Relaxed crystal structures

Li3YSb2 (P-3m1), relaxed in r2SCAN+rVV10:
{"group": "P-3m1", "cell": {"a": 4.518, "c": 7.158}, "sites": [["Y", "1a", 0, 0, 0], ["Li", "1b", 0, 0, 0.5], ["Li", "2d", "1/3", "2/3", 0.6474], ["Sb", "2d", "1/3", "2/3", 0.249]]}

LiBeSb (P63mc), relaxed in r2SCAN+rVV10:
{"group": "P6_3mc", "cell": {"a": 4.149, "c": 13.514}, "sites": [["Sb", "2a", 0, 0, 0], ["Sb", "2b", "1/3", "2/3", 0.2515], ["Be", "2a", 0, 0, 0.8104], ["Be", "2b", "1/3", "2/3", 0.0623], ["Li", "2b", "1/3", "2/3", 0.6309], ["Li", "2b", "1/3", "2/3", 0.8762]]}

LiBeSb (R3m), relaxed in r2SCAN+rVV10:
{"group": "R3m", "cell": {"a": 4.149, "c": 50.703}, "sites": [["Sb", "3a", 0, 0, 0.0002], ["Sb", "3a", 0, 0, 0.2666], ["Sb", "3a", 0, 0, 0.3998], ["Sb", "3a", 0, 0, 0.5331], ["Sb", "3a", 0, 0, 0.8002], ["Be", "3a", 0, 0, 0.9497], ["Be", "3a", 0, 0, 0.2166], ["Be", "3a", 0, 0, 0.3492], ["Be", "3a", 0, 0, 0.4825], ["Be", "3a", 0, 0, 0.7497], ["Li", "3a", 0, 0, 0.1014], ["Li", "3a", 0, 0, 0.1669], ["Li", "3a", 0, 0, 0.6347], ["Li", "3a", 0, 0, 0.7001], ["Li", "3a", 0, 0, 0.8998]]}

LiBeSb (R3m), relaxed in r2SCAN+rVV10:
{"group": "R3m", "cell": {"a": 4.148, "c": 40.572}, "sites": [["Sb", "3a", 0, 0, 0.0002], ["Sb", "3a", 0, 0, 0.2504], ["Sb", "3a", 0, 0, 0.4165], ["Sb", "3a", 0, 0, 0.8334], ["Be", "3a", 0, 0, 0.9364], ["Be", "3a", 0, 0, 0.1873], ["Be", "3a", 0, 0, 0.3532], ["Be", "3a", 0, 0, 0.7709], ["Li", "3a", 0, 0, 0.125], ["Li", "3a", 0, 0, 0.5438], ["Li", "3a", 0, 0, 0.6274], ["Li", "3a", 0, 0, 0.7088]]}
